Relaxed structures from a DFT study of these cases:
- the reaction O-H* + Ru(EtCp)2 → O-Ru(EtCp)* + EtCpH (Ru(EtCp)2 = bis(ethylcyclopentadienyl)ruthenium) at a full inhibitor layer of acetic acid (bound by AcOH + OH* → C2H3O2* + H2O; 4.1 per nm²), less one molecule per cell, on amorphous TiO2 with 4.1 OH per nm²
- bis(ethylcyclopentadienyl)ruthenium adsorbed on a full inhibitor layer of acetic acid (bound by AcOH + OH* → C2H3O2* + H2O; 4.1 per nm²) on amorphous TiO2 with 4.1 OH per nm²
- bis(ethylcyclopentadienyl)ruthenium adsorbed on a full inhibitor layer of acetic acid (bound by AcOH + OH* → C2H3O2* + H2O; 4.1 per nm²), less one molecule per cell, on amorphous TiO2 with 4.1 OH per nm²

They can include metastable forms and reference structures, such as a clean host or a free molecule. Learned potentials proposed many of the starting structures, and made any amorphous part.

A slab (C26H36O81RuTi36), relaxed in r2SCAN+rVV10 with the first 47 atoms held:
180
Lattice="13 0 0 -6.5 11.2583 0 0 0 30" pbc="T T F"
O 7.145 3.862 6
O -3.152 5.491 6.403
O 4.19 3.112 6.476
O 3.922 0.177 6.751
Ti 8.773 4.061 6.781
O -2.293 8.465 6.923
O 9.6 2.466 7.042
Ti 5.65 3.967 7.069
Ti -2.344 6.75 7.475
Ti 3.905 1.723 7.724
O 5.365 5.664 7.66
Ti -2.189 10.043 7.885
O -0.652 6.258 7.987
Ti 9.406 1.253 8.396
O 8.118 4.448 8.43
O 4.618 8.38 8.356
O 4.009 11.092 8.418
O 5.609 2.754 8.466
O 7.615 0.843 8.588
O 2.293 1.978 8.579
O -0.467 9.516 8.633
O -3.709 9.711 8.83
Ti 5.281 6.845 9.042
O 4.681 0.531 9.054
O -3.212 6.684 9.059
O 7.301 7.459 9.077
O 1.489 4.777 9.332
O 6.505 10.214 9.357
Ti 4.756 9.804 9.48
Ti 6.247 1.338 9.596
Ti 8.244 5.801 9.605
Ti 0.101 5.889 9.558
Ti -5.105 9.102 9.731
O 9.809 2.031 9.945
O 3.756 6.204 9.909
Ti 1.299 1.832 10.098
Ti 0.307 9.35 10.187
O 2.165 9.78 10.227
O -0.526 1.768 10.281
O 6.402 5.481 10.282
O 0.693 7.411 10.531
Ti 2.87 4.807 10.566
O -1.097 5.112 10.661
O 4.293 3.589 10.766
O 5.373 8.192 10.752
O -0.17 11.157 10.923
O 1.778 0.325 10.963
O 8.952 4.973 11.126
Ti 10.961 1.428 11.197
O 6.764 2.582 11.179
O 4.348 10.744 11.24
O 1.827 3.091 11.313
O -1.357 8.939 11.3
Ti 5.792 4.268 11.446
O -4.355 8.715 11.395
Ti -2.415 4.84 11.86
Ti 2.64 10.24 11.931
O 1.96 5.512 12.092
O 8.82 0.813 12.208
O 10.853 2.947 12.256
O 4.698 5.735 12.289
Ti 1.565 7.326 12.27
Ti -2.828 8.537 12.299
O 0.932 9.333 12.338
Ti 5.178 7.668 12.421
O 3.158 8.164 12.391
O -2.462 6.705 12.502
Ti 2.317 0.197 12.731
Ti -0.675 10.371 12.678
Ti 7.47 1.87 12.8
O -2.581 10.543 12.789
O 6.869 7.225 12.963
Ti 1.82 3.505 13.169
O 6.117 4.026 13.405
O 6.31 0.704 13.48
O 5.54 9.296 13.491
O 11.445 0.953 13.598
O 2.286 1.782 13.588
O 0.169 3.723 13.698
O -5.181 10.389 13.696
O -2.279 4.692 13.793
Ti 7.445 8.576 14.028
O 3.029 10.092 13.967
Ti -1.436 2.848 14.125
Ti 4.639 5.135 14.061
O 1.235 7.346 14.095
O -3.711 8.167 14.056
O -0.904 9.048 14.099
O 8.187 2.716 14.31
O 3.12 4.281 14.278
Ti -3.007 6.324 14.344
O 4.297 7.044 14.352
Ti 4.786 10.655 14.527
O 8.382 5.609 14.833
Ti 2.93 8.391 14.771
Ti 7.209 4.278 15.156
Ti -0.26 7.866 15.273
O -1.69 6.804 15.491
O -0.023 2.047 15.555
O 10.541 2.876 15.608
O 5.711 5.436 15.63
H 4.046 1.044 15.688
O 5.82 2.749 15.735
O 6.832 8.073 15.691
O 6.199 11.094 15.792
O 4.288 8.977 15.865
O 1.433 9.172 15.942
H -1.357 10.9 15.852
C 0.318 0.944 16.011
O 10.093 0.296 16.136
C 6.062 1.561 16.06
Ti 8.916 2.264 16.123
Ti 5.282 7.316 16.111
C 4.9 0.635 16.222
O 7.239 1.103 16.279
O 2.928 6.9 16.357
H 2.162 0.049 16.509
O 0.755 6.517 16.596
O 8.082 3.704 16.694
C 1.951 6.216 16.809
C 1.518 0.838 16.895
H 2.051 1.784 16.941
O -0.433 8.95 16.999
H -3.165 9.075 17.031
C 0.777 9.303 17.042
H 4.652 0.543 17.283
H -3.091 5.377 17.306
C 10.228 0.498 17.392
H 3.229 4.599 17.393
H 1.468 4.282 17.548
C 2.26 5.021 17.657
H 4.901 10.016 17.837
H 1.219 0.516 17.895
O 9.552 1.45 17.889
O 5.355 7.178 17.951
H 7.385 8.479 17.964
C -3.479 9.118 18.064
H 1.49 10.879 18.214
C 1.409 9.792 18.278
C 4.62 10.965 18.28
C -2.925 5.53 18.359
H -0.822 6.258 18.422
H 2.403 9.351 18.377
H 12.018 0.3 18.465
C -4.778 8.796 18.561
H 2.291 5.347 18.701
C -1.718 5.991 18.962
C 4.738 7.111 19.13
H 0.798 9.527 19.136
H -1.627 9.774 19.133
H 8.123 4.924 19.244
C -2.665 9.48 19.182
H 4.126 10.826 19.24
C 9.124 5.296 19.393
Ru -3.307 7.415 19.406
O 3.716 7.718 19.368
H 5.432 5.196 19.722
C -4.758 8.95 19.982
C 5.451 6.221 20.103
H 0.719 7.023 20.081
H 6.503 6.511 20.165
C -1.911 6.042 20.382
C -3.447 9.375 20.377
C 9.746 5.613 20.639
H -0.341 8.313 20.646
H 7.406 8.786 20.646
C 0.157 7.389 20.944
H 4.973 6.264 21.078
C -0.879 6.376 21.413
H 9.295 5.527 21.617
H -0.37 5.451 21.714
H 0.878 7.616 21.73
H -1.917 9.581 21.829
C -2.997 9.74 21.757
H -3.155 10.816 21.909
H -1.383 6.749 22.31
H -3.58 7.895 22.719
C -3.705 8.97 22.865
H -4.776 9.181 22.873
H -3.309 9.239 23.845

A slab (C26H36O81RuTi36), relaxed in r2SCAN+rVV10 with the first 47 atoms held:
180
Lattice="13 0 0 -6.5 11.2583 0 0 0 30" pbc="T T F"
O 7.145 3.862 6
O -3.152 5.491 6.403
O 4.19 3.112 6.476
O 3.922 0.177 6.751
Ti 8.773 4.061 6.781
O -2.293 8.465 6.923
O 9.6 2.466 7.042
Ti 5.65 3.967 7.069
Ti -2.344 6.75 7.475
Ti 3.905 1.723 7.724
O 5.365 5.664 7.66
Ti -2.189 10.043 7.885
O -0.652 6.258 7.987
Ti 9.406 1.253 8.396
O 8.118 4.448 8.43
O 4.618 8.38 8.356
O 4.009 11.092 8.418
O 5.609 2.754 8.466
O 7.615 0.843 8.588
O 2.293 1.978 8.579
O -0.467 9.516 8.633
O -3.709 9.711 8.83
Ti 5.281 6.845 9.042
O 4.681 0.531 9.054
O -3.212 6.684 9.059
O 7.301 7.459 9.077
O 1.489 4.777 9.332
O 6.505 10.214 9.357
Ti 4.756 9.804 9.48
Ti 6.247 1.338 9.596
Ti 8.244 5.801 9.605
Ti 0.101 5.889 9.558
Ti -5.105 9.102 9.731
O 9.809 2.031 9.945
O 3.756 6.204 9.909
Ti 1.299 1.832 10.098
Ti 0.307 9.35 10.187
O 2.165 9.78 10.227
O -0.526 1.768 10.281
O 6.402 5.481 10.282
O 0.693 7.411 10.531
Ti 2.87 4.807 10.566
O -1.097 5.112 10.661
O 4.293 3.589 10.766
O 5.373 8.192 10.752
O -0.17 11.157 10.923
O 1.778 0.325 10.963
O 8.946 4.968 11.124
Ti 10.961 1.423 11.194
O 6.759 2.582 11.188
O 4.351 10.741 11.24
O 1.829 3.091 11.31
O -1.358 8.937 11.304
O -4.358 8.714 11.395
Ti 5.789 4.27 11.45
Ti -2.42 4.837 11.853
Ti 2.642 10.225 11.929
O 1.963 5.511 12.094
O 8.817 0.799 12.212
O 10.851 2.945 12.248
O 4.699 5.741 12.295
Ti 1.573 7.331 12.272
O 3.163 8.163 12.349
Ti -2.83 8.535 12.296
O 0.934 9.328 12.335
Ti 5.174 7.674 12.421
O -2.47 6.701 12.497
Ti 2.321 0.2 12.729
Ti -0.674 10.361 12.693
Ti 7.464 1.85 12.799
O -2.58 10.539 12.795
O 6.866 7.226 12.967
Ti 1.82 3.513 13.165
O 6.099 4.024 13.42
O 6.306 0.691 13.499
O 5.542 9.299 13.492
O 11.437 0.952 13.593
O 2.281 1.788 13.584
O 0.163 3.734 13.679
O -5.177 10.39 13.693
O -2.29 4.686 13.784
Ti 7.448 8.577 14.027
O 3.026 10.071 13.978
Ti -1.436 2.854 14.11
Ti 4.627 5.152 14.068
O 1.254 7.363 14.103
O -3.712 8.163 14.053
O -0.889 9.052 14.112
O 8.191 2.712 14.296
O 3.112 4.291 14.286
Ti -3.015 6.316 14.337
O 4.289 7.06 14.362
Ti 4.782 10.654 14.522
O 8.368 5.604 14.826
Ti 2.923 8.394 14.825
Ti 7.196 4.273 15.144
Ti -0.257 7.853 15.281
O -0.03 2.056 15.524
O -1.69 6.797 15.467
O 10.558 2.897 15.605
O 5.708 5.44 15.636
H 4.488 0.316 15.689
O 6.847 8.073 15.697
O 5.825 2.735 15.781
O 6.213 11.101 15.779
O 4.305 8.985 15.886
C 0.332 0.953 15.965
O 1.432 9.164 16.004
O 10.103 0.302 16.121
Ti 8.934 2.271 16.095
Ti 5.301 7.326 16.125
C 6.09 1.584 16.204
O 7.274 1.11 16.32
O 2.936 6.908 16.389
H 2.166 0.026 16.486
O 0.765 6.468 16.548
C 4.946 0.709 16.601
H 2.132 1.805 16.699
O 8.089 3.7 16.675
C 1.569 0.882 16.799
C 1.958 6.187 16.788
H -3.512 8.438 16.965
O -0.453 8.894 17.023
H 4.202 1.313 17.114
C 0.744 9.284 17.087
H -1.243 11.132 17.22
H 3.234 4.544 17.283
C 10.247 0.504 17.375
H 1.479 4.248 17.527
H 9.655 5.077 17.451
C 2.285 4.974 17.604
H 1.3 0.721 17.846
H 4.931 10.026 17.814
O 9.59 1.467 17.872
H -4.744 9.336 17.855
O 5.372 7.19 17.973
C -3.827 8.753 17.962
H -0.939 4.056 18.066
C -2.652 5.48 18.174
H 1.437 10.901 18.216
C 1.326 9.82 18.329
C 4.633 10.965 18.264
H -3.041 9.395 18.368
H 12.016 0.313 18.479
C -1.381 4.934 18.514
H 8.087 6.966 18.481
H 2.306 9.367 18.49
H 2.378 5.286 18.648
C -4.068 7.545 18.869
C -2.878 6.647 18.968
H 7.874 2.541 19.149
C 4.67 7.154 19.104
H 0.666 9.607 19.166
H 4.121 10.8 19.212
O 3.696 7.849 19.295
H 7.15 4.113 19.354
C -0.801 5.768 19.519
H 5.09 5.164 19.71
C -1.722 6.825 19.797
C 7.51 3.239 19.903
H -4.352 7.891 19.869
H 5.542 2.316 20.024
H 0.162 5.631 19.988
C 5.217 6.176 20.1
H 6.29 6.33 20.22
Ru -2.656 4.919 20.285
H 10.142 2.011 20.436
H -1.577 7.622 20.512
C 6.362 2.602 20.688
C 8.65 3.633 20.786
C 9.869 2.904 20.977
H 4.7 6.272 21.051
H 6.7 1.705 21.213
H 5.967 3.289 21.44
C 8.684 4.751 21.682
H 7.905 5.489 21.801
C 10.647 3.568 21.973
H -1.385 3.261 22.336
C 9.913 4.713 22.411
H -2.773 5.419 23.165

A slab (C26H36O81RuTi36), relaxed in r2SCAN+rVV10 with the first 47 atoms held:
180
Lattice="13 0 0 -6.5 11.2583 0 0 0 30" pbc="T T F"
O 7.145 3.862 6
O -3.152 5.491 6.403
O 4.19 3.112 6.476
O 3.922 0.177 6.751
Ti 8.773 4.061 6.781
O -2.293 8.465 6.923
O 9.6 2.466 7.042
Ti 5.65 3.967 7.07
Ti -2.344 6.75 7.475
Ti 3.905 1.723 7.724
O 5.365 5.664 7.66
Ti -2.189 10.043 7.885
O -0.652 6.258 7.987
Ti 9.406 1.253 8.396
O 8.118 4.448 8.43
O 4.618 8.38 8.356
O 4.009 11.092 8.418
O 5.609 2.754 8.466
O 7.615 0.843 8.588
O 2.293 1.978 8.579
O -0.467 9.516 8.633
O -3.709 9.711 8.83
Ti 5.281 6.845 9.042
O 4.681 0.531 9.054
O -3.212 6.684 9.059
O 7.301 7.459 9.077
O 1.489 4.777 9.332
O 6.505 10.214 9.357
Ti 4.756 9.804 9.48
Ti 6.247 1.338 9.596
Ti 8.244 5.801 9.605
Ti 0.101 5.889 9.558
Ti -5.105 9.102 9.731
O 9.809 2.031 9.945
O 3.756 6.204 9.909
Ti 1.299 1.832 10.098
Ti 0.307 9.35 10.187
O 2.165 9.78 10.227
O -0.526 1.768 10.281
O 6.402 5.481 10.282
O 0.693 7.411 10.531
Ti 2.87 4.807 10.566
O -1.097 5.112 10.661
O 4.293 3.589 10.766
O 5.373 8.192 10.752
O -0.17 11.157 10.923
O 1.778 0.325 10.963
O 8.952 4.97 11.124
Ti 10.96 1.422 11.193
O 6.762 2.586 11.183
O 4.354 10.739 11.24
O 1.827 3.091 11.311
O -1.359 8.936 11.305
O -4.357 8.708 11.394
Ti 5.787 4.275 11.452
Ti -2.417 4.834 11.858
Ti 2.647 10.216 11.928
O 1.959 5.51 12.092
O 8.826 0.794 12.21
O 10.851 2.94 12.252
O 4.693 5.751 12.292
Ti 1.578 7.332 12.267
O 3.165 8.166 12.324
Ti -2.833 8.53 12.299
O 0.933 9.328 12.334
Ti 5.173 7.682 12.425
O -2.464 6.697 12.507
Ti 2.317 0.197 12.734
Ti -0.678 10.357 12.685
Ti 7.472 1.847 12.784
O -2.585 10.533 12.796
O 6.861 7.234 12.981
Ti 1.812 3.513 13.165
O 6.095 4.046 13.412
O 6.304 0.693 13.478
O 5.539 9.305 13.508
O 11.43 0.946 13.606
O 2.282 1.787 13.584
O 0.156 3.729 13.681
O -5.18 10.391 13.703
O -2.3 4.678 13.794
Ti 7.445 8.58 14.047
O 3.02 10.06 13.986
Ti -1.447 2.845 14.121
Ti 4.618 5.163 14.066
O 1.259 7.368 14.099
O -3.715 8.16 14.055
O -0.891 9.039 14.11
O 8.173 2.714 14.288
O 3.105 4.296 14.28
Ti -3.023 6.312 14.344
O 4.281 7.071 14.362
Ti 4.776 10.653 14.54
O 8.362 5.606 14.834
Ti 2.913 8.398 14.847
Ti 7.183 4.274 15.14
Ti -0.262 7.834 15.272
O -0.037 2.069 15.535
O -1.702 6.781 15.488
O 10.532 2.863 15.608
O 5.7 5.444 15.637
H 4.029 0.997 15.661
O 5.794 2.737 15.72
O 6.847 8.08 15.721
O 6.195 11.117 15.811
O 4.295 8.984 15.902
H -1.359 10.873 15.856
C 0.299 0.974 16.017
C 6.042 1.548 16.037
O 1.406 9.157 16.027
O 10.071 0.288 16.131
Ti 8.896 2.256 16.095
Ti 5.296 7.324 16.136
C 4.887 0.612 16.206
O 7.22 1.091 16.247
O 2.935 6.894 16.388
O 0.767 6.455 16.513
H 2.17 1.727 16.689
O 8.063 3.688 16.674
C 1.958 6.161 16.76
C 1.471 0.935 16.947
H -4.552 11.216 16.921
O -0.491 8.866 17.02
C 0.698 9.281 17.095
H 4.637 0.542 17.269
H 1.55 4.143 17.276
H -1.238 4.833 17.28
C 10.169 0.471 17.392
H 3.288 4.597 17.372
C 2.263 4.923 17.542
H 8.448 5.974 17.772
O 9.482 1.422 17.88
H 4.734 9.94 17.887
H 1.111 1.119 17.964
O 5.329 7.192 17.977
H 1.398 10.915 18.198
C -1.083 4.767 18.345
H -3.254 8.364 18.335
C 1.244 9.844 18.341
C 4.536 10.926 18.292
H 11.985 0.197 18.408
H 2.117 5.149 18.602
H 7.326 8.877 18.596
H 2.201 9.365 18.561
H 11.294 2.675 18.831
C 8.56 5.887 18.842
H -0.347 6.812 18.858
C 4.605 7.125 19.097
C -1.31 3.62 19.165
H 7.959 3.769 19.235
C -0.605 5.818 19.189
H 0.541 9.686 19.155
H -4.727 10.254 19.179
O 3.607 7.791 19.266
C -3.701 8.341 19.334
H 4.07 10.868 19.274
C -4.966 9.204 19.36
C 8.3 4.717 19.62
H 5.305 5.191 19.653
C -3.99 6.926 19.718
Ru -2.603 5.246 19.819
H -2.956 8.755 20.02
C 5.176 6.177 20.104
H 7.539 9.137 20.333
H 6.178 6.509 20.386
C -0.98 3.968 20.511
C -0.537 5.33 20.535
H 0.655 7.891 20.796
C 8.575 5.029 20.988
H 4.532 6.122 20.978
C 9.01 6.39 21.049
H -1.029 7.923 21.343
H -1.042 3.317 21.371
C -0.024 7.572 21.589
C -0.01 6.057 21.733
H 8.467 4.358 21.826
H 1.021 5.727 21.919
H -3.715 6.932 21.943
H 0.297 8.057 22.512
H -0.588 5.755 22.611

A slab (C12H18O81Ti36), relaxed in r2SCAN+rVV10 with the first 47 atoms held:
147
Lattice="13 0 0 -6.5 11.2583 0 0 0 27.5" pbc="T T F"
O 7.145 3.862 6
O -3.152 5.491 6.403
O 4.19 3.112 6.476
O 3.922 0.177 6.751
Ti 8.773 4.061 6.781
O -2.293 8.465 6.923
O 9.6 2.466 7.042
Ti 5.65 3.967 7.069
Ti -2.344 6.75 7.476
Ti 3.905 1.723 7.724
O 5.365 5.664 7.66
Ti -2.189 10.043 7.885
O -0.652 6.258 7.987
Ti 9.406 1.253 8.396
O 8.118 4.448 8.43
O 4.618 8.38 8.356
O 4.009 11.092 8.418
O 5.609 2.754 8.466
O 7.615 0.843 8.588
O 2.293 1.978 8.579
O -0.467 9.516 8.633
O -3.709 9.711 8.83
Ti 5.281 6.845 9.042
O 4.681 0.531 9.054
O -3.212 6.684 9.059
O 7.301 7.459 9.077
O 1.489 4.777 9.332
O 6.505 10.214 9.357
Ti 4.756 9.804 9.48
Ti 6.247 1.338 9.596
Ti 8.244 5.801 9.605
Ti 0.101 5.889 9.558
Ti -5.105 9.102 9.731
O 9.809 2.031 9.945
O 3.756 6.204 9.909
Ti 1.299 1.832 10.098
Ti 0.307 9.35 10.187
O 2.165 9.78 10.227
O -0.526 1.768 10.281
O 6.402 5.481 10.282
O 0.693 7.411 10.531
Ti 2.87 4.807 10.566
O -1.097 5.112 10.661
O 4.293 3.589 10.766
O 5.373 8.192 10.752
O -0.17 11.157 10.923
O 1.778 0.325 10.963
O 8.952 4.969 11.124
Ti 10.96 1.422 11.193
O 6.764 2.584 11.184
O 4.351 10.739 11.241
O 1.826 3.091 11.311
O -1.356 8.937 11.301
O -4.362 8.713 11.396
Ti 5.79 4.272 11.451
Ti -2.415 4.833 11.857
Ti 2.643 10.22 11.93
O 1.959 5.509 12.095
O 8.822 0.796 12.214
O 10.854 2.939 12.255
O 4.695 5.744 12.294
Ti 1.567 7.329 12.274
O 3.157 8.158 12.341
Ti -2.832 8.533 12.291
O 0.931 9.328 12.335
Ti 5.17 7.677 12.422
O -2.461 6.7 12.497
Ti 2.323 0.202 12.729
Ti -0.676 10.366 12.684
Ti 7.474 1.858 12.794
O -2.582 10.536 12.787
O 6.861 7.233 12.966
Ti 1.823 3.512 13.167
O 6.105 4.036 13.412
O 6.306 0.702 13.481
O 5.535 9.302 13.5
O 11.434 0.942 13.605
O 2.303 1.789 13.583
O 0.17 3.719 13.696
O -5.182 10.401 13.696
O -2.28 4.685 13.79
O -3.71 8.168 14.043
Ti 7.451 8.586 14.021
O 3.016 10.056 13.984
Ti -1.435 2.841 14.12
Ti 4.632 5.153 14.067
O 1.243 7.362 14.108
O -0.89 9.059 14.113
O 8.183 2.715 14.303
O 3.116 4.292 14.284
Ti -3.012 6.318 14.333
O 4.287 7.062 14.366
Ti 4.769 10.648 14.535
O 8.367 5.612 14.799
Ti 2.913 8.385 14.838
Ti 7.204 4.284 15.147
Ti -0.269 7.858 15.283
O -0.007 2.036 15.541
O -1.706 6.806 15.483
O 10.552 2.862 15.605
O 5.715 5.448 15.633
H 4.054 1.021 15.665
O 5.817 2.752 15.742
O 6.862 8.091 15.698
O 6.184 11.088 15.807
O 4.29 8.975 15.898
H -1.339 10.891 15.861
C 0.317 0.931 16.006
O 1.418 9.158 16.015
O 10.07 0.291 16.139
C 6.063 1.563 16.06
Ti 8.914 2.273 16.113
Ti 5.319 7.335 16.115
C 4.906 0.628 16.214
O 7.24 1.107 16.28
O 2.908 6.875 16.384
O 0.729 6.48 16.568
O 8.097 3.719 16.681
H -4.458 11.164 16.72
H 2.16 1.696 16.76
C 1.922 6.163 16.772
C 1.51 0.838 16.907
O -0.474 8.914 17.026
C 0.731 9.275 17.098
H 4.648 0.552 17.275
H 1.44 4.167 17.31
H 3.199 4.514 17.273
C 10.187 0.483 17.397
C 2.214 4.902 17.527
H 1.17 0.823 17.946
O 9.531 1.452 17.888
H 4.717 9.928 17.889
O 5.367 7.192 17.955
H 1.482 10.845 18.26
C 4.541 10.919 18.294
H 12.001 0.17 18.402
C 1.327 9.768 18.352
H 2.288 9.275 18.514
H 2.183 5.132 18.596
C 4.633 6.898 19.03
H 5.192 4.843 19.08
H 0.655 9.57 19.183
H 4.08 10.874 19.278
O 3.679 7.561 19.368
C 5.142 5.692 19.765
H 6.163 5.879 20.1
H 4.504 5.466 20.614

A slab (C12H18O81Ti36), relaxed in r2SCAN+rVV10 with the first 47 atoms held:
147
Lattice="13 0 0 -6.5 11.2583 0 0 0 27.5" pbc="T T F"
O 7.145 3.862 6
O -3.152 5.491 6.403
O 4.19 3.112 6.476
O 3.922 0.177 6.751
Ti 8.773 4.061 6.781
O -2.293 8.465 6.923
O 9.6 2.466 7.042
Ti 5.65 3.967 7.069
Ti -2.344 6.75 7.476
Ti 3.905 1.723 7.724
O 5.365 5.664 7.66
Ti -2.189 10.043 7.885
O -0.652 6.258 7.987
Ti 9.406 1.253 8.396
O 8.118 4.448 8.43
O 4.618 8.38 8.356
O 4.009 11.092 8.418
O 5.609 2.754 8.466
O 7.615 0.843 8.588
O 2.293 1.978 8.579
O -0.467 9.516 8.633
O -3.709 9.711 8.83
Ti 5.281 6.845 9.042
O 4.681 0.531 9.054
O -3.212 6.684 9.059
O 7.301 7.459 9.077
O 1.489 4.777 9.332
O 6.505 10.214 9.357
Ti 4.756 9.804 9.48
Ti 6.247 1.338 9.596
Ti 8.244 5.801 9.605
Ti 0.101 5.889 9.558
Ti -5.105 9.102 9.731
O 9.809 2.031 9.945
O 3.756 6.204 9.909
Ti 1.299 1.832 10.098
Ti 0.307 9.35 10.187
O 2.165 9.78 10.227
O -0.526 1.768 10.281
O 6.402 5.481 10.282
O 0.693 7.411 10.531
Ti 2.87 4.807 10.566
O -1.097 5.112 10.661
O 4.293 3.589 10.766
O 5.373 8.192 10.752
O -0.17 11.157 10.923
O 1.778 0.325 10.963
O 8.952 4.971 11.125
Ti 10.96 1.423 11.194
O 6.764 2.584 11.184
O 4.35 10.739 11.241
O 1.827 3.091 11.311
O -1.357 8.937 11.3
O -4.36 8.713 11.395
Ti 5.79 4.272 11.45
Ti -2.415 4.834 11.858
Ti 2.642 10.223 11.93
O 1.959 5.51 12.094
O 8.824 0.8 12.212
O 10.853 2.941 12.255
O 4.695 5.744 12.294
Ti 1.565 7.327 12.272
Ti -2.829 8.533 12.293
O 0.93 9.329 12.335
Ti 5.171 7.677 12.422
O 3.156 8.16 12.355
O -2.46 6.701 12.499
Ti 2.322 0.202 12.729
Ti -0.676 10.366 12.683
Ti 7.475 1.858 12.794
O -2.582 10.538 12.787
O 6.862 7.232 12.967
Ti 1.823 3.511 13.167
O 6.106 4.036 13.412
O 6.308 0.7 13.482
O 5.535 9.302 13.497
O 11.438 0.945 13.6
O 2.299 1.788 13.584
O 0.171 3.721 13.695
O -5.182 10.399 13.696
O -2.281 4.685 13.792
O -3.711 8.167 14.045
Ti 7.451 8.585 14.022
O 3.016 10.065 13.98
Ti -1.435 2.842 14.12
Ti 4.633 5.151 14.066
O 1.239 7.358 14.103
O -0.896 9.053 14.108
O 8.182 2.715 14.304
O 3.117 4.291 14.283
Ti -3.013 6.318 14.336
O 4.289 7.06 14.364
Ti 4.77 10.651 14.53
O 8.366 5.612 14.803
Ti 2.916 8.385 14.821
Ti 7.204 4.284 15.148
Ti -0.27 7.858 15.281
O -0.006 2.037 15.542
O -1.708 6.807 15.488
O 10.551 2.86 15.604
O 5.714 5.447 15.634
H 4.056 1.022 15.661
O 5.817 2.753 15.744
O 6.857 8.093 15.699
O 6.184 11.089 15.802
O 4.286 8.977 15.89
H -1.341 10.891 15.866
C 0.32 0.93 16
O 1.415 9.158 15.997
O 10.073 0.291 16.133
C 6.063 1.563 16.06
Ti 8.912 2.272 16.114
Ti 5.314 7.337 16.113
C 4.905 0.63 16.214
O 7.239 1.107 16.28
O 2.908 6.881 16.378
O 0.73 6.48 16.563
H -4.422 11.181 16.639
O 8.096 3.719 16.683
H 2.145 1.709 16.789
C 1.924 6.166 16.767
C 1.521 0.825 16.888
O -0.467 8.914 17.026
C 0.74 9.27 17.089
H 4.644 0.558 17.274
H 1.449 4.171 17.317
H 3.206 4.523 17.266
C 10.195 0.484 17.389
C 2.221 4.909 17.526
H 1.191 0.728 17.925
O 9.531 1.447 17.885
H 4.8 9.964 17.863
O 5.364 7.193 17.953
C 1.353 9.747 18.341
H 1.497 10.826 18.264
C 4.566 10.936 18.284
H 11.993 0.236 18.432
H 2.32 9.259 18.481
H 2.199 5.145 18.593
H 5.264 4.832 19.032
C 4.634 6.871 19.022
H 0.695 9.53 19.179
H 4.084 10.846 19.256
O 3.673 7.516 19.373
C 5.16 5.66 19.736
H 6.162 5.875 20.112
H 4.504 5.389 20.559
